Relaxed structures from a DFT study of these cases:
- a parallel bilayer of InSe in AbbA BccB stacking; at +2% biaxial strain, sites lettered from the bottom, anions in capitals
- a parallel bilayer of InSe midway between AbbA BccB and AbbA CaaC stacking; at +2% biaxial strain, sites lettered from the bottom, anions in capitals
- a parallel bilayer of InSe in AbbA AbbA stacking; at +2% biaxial strain, sites lettered from the bottom, anions in capitals
- a parallel bilayer of InSe sliding from AbbA BccB to AbbA CaaC stacking; at +2% biaxial strain, sites lettered from the bottom, anions in capitals
- a parallel bilayer of InSe with its upper layer shifted 1/6 of the cell's long diagonal from AbbA AbbA stacking; at +2% biaxial strain, sites lettered from the bottom, anions in capitals
- a parallel bilayer of InSe with its upper layer shifted 5/12 of the cell's long diagonal from AbbA AbbA stacking; at +2% biaxial strain, sites lettered from the bottom, anions in capitals

They can include metastable forms, forms that only their symmetry keeps from distorting, and reference structures, such as a clean host or a free molecule. Many lattices were held, and may come from another functional.

A free-standing sheet (2 In and 2 Se atoms), relaxed in r2SCAN+rVV10:
4
Lattice="3.5379 -2.0426 0 3.5379 2.0426 0 0 0 20" pbc="T T F"
Se 0 0 7.368
In 2.359 0 8.604
In 2.359 0 11.396
Se 0 0 12.632

A free-standing sheet (4 In and 4 Se atoms), relaxed in r2SCAN+rVV10:
8
Lattice="3.5379 -2.0426 0 3.5379 2.0426 0 0 0 28" pbc="T T F"
Se 0 0 6.783
In 2.359 0 8.019
In 2.359 0 10.811
Se 0 0 12.049
Se 0 0 15.951
In 2.359 0 17.189
In 2.359 0 19.981
Se 0 0 21.217

A free-standing sheet (4 In and 4 Se atoms), relaxed in r2SCAN+rVV10 with the layers' lateral shift held:
8
Lattice="3.5379 -2.0426 0 3.5379 2.0426 0 0 0 28" pbc="T T F"
Se 0.024 0 6.957
In 2.382 0 8.192
In 2.337 0 10.984
Se 7.049 0 12.221
Se 1.204 0 15.779
In 3.556 0 17.016
In 3.517 0 19.808
Se 1.158 0 21.043

A free-standing sheet (4 In and 4 Se atoms), relaxed in r2SCAN+rVV10:
8
Lattice="3.5379 -2.0426 0 3.5379 2.0426 0 0 0 28" pbc="T T F"
Se 0 0 7.198
In 2.359 0 8.434
In 2.359 0 11.226
Se 0 0 12.46
Se 2.359 0 15.54
In 4.717 0 16.774
In 4.717 0 19.566
Se 2.359 0 20.802

A free-standing sheet (4 In and 4 Se atoms), relaxed in r2SCAN+rVV10 with the layers' lateral shift held:
8
Lattice="3.5379 -2.0426 0 3.5379 2.0426 0 0 0 28" pbc="T T F"
Se 7.061 0 7.156
In 2.344 0 8.392
In 2.373 0 11.184
Se 0.015 0 12.419
Se 2.937 0 15.581
In 5.301 0 16.816
In 5.315 0 19.608
Se 2.957 0 20.844

A free-standing sheet (4 In and 4 Se atoms), relaxed in r2SCAN+rVV10 with the layers' lateral shift held:
8
Lattice="3.5379 -2.0426 0 3.5379 2.0426 0 0 0 28" pbc="T T F"
Se 7.072 0 7.122
In 2.355 0 8.358
In 2.364 0 11.15
Se 0.002 0 12.385
Se 3.54 0 15.615
In 5.902 0 16.85
In 5.893 0 19.642
Se 3.534 0 20.878

A free-standing sheet (2 In and 2 Se atoms), relaxed in r2SCAN+rVV10:
4
Lattice="3.5131 -2.0426 0 3.5131 2.0426 0 0 0 20" pbc="T T F"
Se 7.023 0 7.36
In 2.345 0 8.604
In 2.345 0 11.396
Se 7.023 0 12.64

A free-standing sheet (2 In and 2 Se atoms), relaxed in r2SCAN+rVV10:
4
Lattice="3.5627 -2.0426 0 3.5627 2.0426 0 0 0 20" pbc="T T F"
Se 0.003 0 7.375
In 2.372 0 8.603
In 2.372 0 11.397
Se 0.003 0 12.625

A free-standing sheet (2 In and 2 Se atoms), relaxed in rev-vdW-DF2:
4
Lattice="3.5641 -2.0577 0 3.5641 2.0577 0 0 0 20" pbc="T T F"
Se 0 0 7.341
In 2.376 0 8.596
In 2.376 0 11.404
Se 0 0 12.659

A free-standing sheet (4 In and 4 Se atoms), relaxed in rev-vdW-DF2:
8
Lattice="3.5641 -2.0577 0 3.5641 2.0577 0 0 0 28" pbc="T T F"
Se 0 0 6.784
In 2.376 0 8.039
In 2.376 0 10.848
Se 0 0 12.107
Se 0 0 15.893
In 2.376 0 17.152
In 2.376 0 19.961
Se 0 0 21.216

A free-standing sheet (4 In and 4 Se atoms), relaxed in rev-vdW-DF2 with the layers' lateral shift held:
8
Lattice="3.5641 -2.0577 0 3.5641 2.0577 0 0 0 28" pbc="T T F"
Se 0.029 0 6.957
In 2.405 0 8.212
In 2.35 0 11.021
Se 7.096 0 12.279
Se 1.217 0 15.721
In 3.584 0 16.979
In 3.539 0 19.788
Se 1.163 0 21.043

A free-standing sheet (4 In and 4 Se atoms), relaxed in rev-vdW-DF2:
8
Lattice="3.5641 -2.0577 0 3.5641 2.0577 0 0 0 28" pbc="T T F"
Se 0 0 7.194
In 2.376 0 8.448
In 2.376 0 11.258
Se 0 0 12.515
Se 2.376 0 15.486
In 4.752 0 16.742
In 4.752 0 19.551
Se 2.376 0 20.806

A free-standing sheet (4 In and 4 Se atoms), relaxed in rev-vdW-DF2 with the layers' lateral shift held:
8
Lattice="3.5641 -2.0577 0 3.5641 2.0577 0 0 0 28" pbc="T T F"
Se 7.111 0 7.159
In 2.358 0 8.413
In 2.393 0 11.222
Se 0.017 0 12.479
Se 2.957 0 15.521
In 5.341 0 16.778
In 5.355 0 19.586
Se 2.979 0 20.841

A free-standing sheet (4 In and 4 Se atoms), relaxed in rev-vdW-DF2 with the layers' lateral shift held:
8
Lattice="3.5641 -2.0577 0 3.5641 2.0577 0 0 0 28" pbc="T T F"
Se 7.124 0 7.117
In 2.372 0 8.372
In 2.382 0 11.181
Se 0.003 0 12.439
Se 3.567 0 15.561
In 5.946 0 16.819
In 5.936 0 19.628
Se 3.56 0 20.883

A free-standing sheet (2 In and 2 Se atoms), relaxed in rev-vdW-DF2:
4
Lattice="3.5391 -2.0577 0 3.5391 2.0577 0 0 0 20" pbc="T T F"
Se 7.075 0 7.333
In 2.362 0 8.597
In 2.362 0 11.403
Se 7.075 0 12.667

A free-standing sheet (2 In and 2 Se atoms), relaxed in rev-vdW-DF2:
4
Lattice="3.589 -2.0577 0 3.589 2.0577 0 0 0 20" pbc="T T F"
Se 0.003 0 7.348
In 2.39 0 8.595
In 2.39 0 11.405
Se 0.003 0 12.652

A free-standing sheet (2 In and 2 Se atoms), relaxed in optB86b-vdW:
4
Lattice="3.5528 -2.0512 0 3.5528 2.0512 0 0 0 20" pbc="T T F"
Se 0 0 7.339
In 2.369 0 8.599
In 2.369 0 11.401
Se 0 0 12.661

A free-standing sheet (4 In and 4 Se atoms), relaxed in optB86b-vdW:
8
Lattice="3.5528 -2.0512 0 3.5528 2.0512 0 0 0 28" pbc="T T F"
Se 0 0 6.785
In 2.369 0 8.045
In 2.369 0 10.848
Se 0 0 12.113
Se 0 0 15.887
In 2.369 0 17.152
In 2.369 0 19.955
Se 0 0 21.215

A free-standing sheet (4 In and 4 Se atoms), relaxed in optB86b-vdW with the layers' lateral shift held:
8
Lattice="3.5528 -2.0512 0 3.5528 2.0512 0 0 0 28" pbc="T T F"
Se 0.031 0 6.954
In 2.4 0 8.215
In 2.341 0 11.017
Se 7.071 0 12.281
Se 1.215 0 15.719
In 3.575 0 16.983
In 3.526 0 19.785
Se 1.158 0 21.046

A free-standing sheet (4 In and 4 Se atoms), relaxed in optB86b-vdW:
8
Lattice="3.5528 -2.0512 0 3.5528 2.0512 0 0 0 28" pbc="T T F"
Se 0 0 7.19
In 2.369 0 8.45
In 2.369 0 11.254
Se 0 0 12.516
Se 2.369 0 15.486
In 4.737 0 16.746
In 4.737 0 19.549
Se 2.369 0 20.809

A free-standing sheet (4 In and 4 Se atoms), relaxed in optB86b-vdW with the layers' lateral shift held:
8
Lattice="3.5528 -2.0512 0 3.5528 2.0512 0 0 0 28" pbc="T T F"
Se 7.087 0 7.155
In 2.35 0 8.415
In 2.387 0 11.218
Se 0.018 0 12.479
Se 2.947 0 15.521
In 5.323 0 16.782
In 5.339 0 19.585
Se 2.971 0 20.845

A free-standing sheet (4 In and 4 Se atoms), relaxed in optB86b-vdW with the layers' lateral shift held:
8
Lattice="3.5528 -2.0512 0 3.5528 2.0512 0 0 0 28" pbc="T T F"
Se 7.101 0 7.112
In 2.364 0 8.372
In 2.375 0 11.175
Se 0.003 0 12.438
Se 3.555 0 15.562
In 5.928 0 16.825
In 5.917 0 19.628
Se 3.548 0 20.888

A free-standing sheet (2 In and 2 Se atoms), relaxed in optB86b-vdW:
4
Lattice="3.5279 -2.0512 0 3.5279 2.0512 0 0 0 20" pbc="T T F"
Se 7.053 0 7.331
In 2.355 0 8.6
In 2.355 0 11.4
Se 7.053 0 12.669

A free-standing sheet (2 In and 2 Se atoms), relaxed in optB86b-vdW:
4
Lattice="3.5776 -2.0512 0 3.5776 2.0512 0 0 0 20" pbc="T T F"
Se 0.003 0 7.346
In 2.382 0 8.599
In 2.382 0 11.401
Se 0.003 0 12.654

A free-standing sheet (2 In and 2 Se atoms), relaxed in LDA:
4
Lattice="3.4904 -2.0152 0 3.4904 2.0152 0 0 0 20" pbc="T T F"
Se 0 0 7.39
In 2.327 0 8.628
In 2.327 0 11.372
Se 0 0 12.61

A free-standing sheet (4 In and 4 Se atoms), relaxed in LDA:
8
Lattice="3.4904 -2.0152 0 3.4904 2.0152 0 0 0 28" pbc="T T F"
Se 0 0 6.918
In 2.327 0 8.155
In 2.327 0 10.901
Se 0 0 12.144
Se 0 0 15.856
In 2.327 0 17.099
In 2.327 0 19.845
Se 0 0 21.082

A free-standing sheet (4 In and 4 Se atoms), relaxed in LDA with the layers' lateral shift held:
8
Lattice="3.4904 -2.0152 0 3.4904 2.0152 0 0 0 28" pbc="T T F"
Se 0.022 0 7.096
In 2.349 0 8.332
In 2.307 0 11.079
Se 6.957 0 12.321
Se 1.184 0 15.679
In 3.505 0 16.921
In 3.473 0 19.668
Se 1.146 0 20.904

A free-standing sheet (4 In and 4 Se atoms), relaxed in LDA:
8
Lattice="3.4904 -2.0152 0 3.4904 2.0152 0 0 0 28" pbc="T T F"
Se 0 0 7.364
In 2.327 0 8.6
In 2.327 0 11.347
Se 0 0 12.589
Se 2.327 0 15.412
In 4.654 0 16.652
In 4.654 0 19.4
Se 2.327 0 20.636

A free-standing sheet (4 In and 4 Se atoms), relaxed in LDA with the layers' lateral shift held:
8
Lattice="3.4904 -2.0152 0 3.4904 2.0152 0 0 0 28" pbc="T T F"
Se 6.963 0 7.32
In 2.308 0 8.557
In 2.346 0 11.304
Se 0.018 0 12.545
Se 2.897 0 15.455
In 5.23 0 16.696
In 5.244 0 19.443
Se 2.917 0 20.68

A free-standing sheet (4 In and 4 Se atoms), relaxed in LDA with the layers' lateral shift held:
8
Lattice="3.4904 -2.0152 0 3.4904 2.0152 0 0 0 28" pbc="T T F"
Se 6.975 0 7.28
In 2.32 0 8.516
In 2.336 0 11.263
Se 0.004 0 12.505
Se 3.494 0 15.495
In 5.826 0 16.737
In 5.811 0 19.484
Se 3.484 0 20.72

A free-standing sheet (2 In and 2 Se atoms), relaxed in LDA:
4
Lattice="3.466 -2.0152 0 3.466 2.0152 0 0 0 20" pbc="T T F"
Se 6.929 0 7.383
In 2.314 0 8.628
In 2.314 0 11.372
Se 6.929 0 12.617

A free-standing sheet (2 In and 2 Se atoms), relaxed in LDA:
4
Lattice="3.5148 -2.0152 0 3.5148 2.0152 0 0 0 20" pbc="T T F"
Se 0.003 0 7.398
In 2.34 0 8.627
In 2.34 0 11.373
Se 0.003 0 12.602

A free-standing sheet (4 In and 4 Se atoms), relaxed in r2SCAN+rVV10 with the layers' lateral shift held:
8
Lattice="3.5379 -2.0426 0 3.5379 2.0426 0 0 0 28" pbc="T T F"
Se 3.535 2.016 7.054
In 2.356 -0.027 8.29
In 2.363 0.024 11.082
Se 3.54 -2.013 12.318
Se 3.54 0.481 15.682
In 5.901 0.487 16.918
In 5.893 0.538 19.71
Se 3.535 0.537 20.946
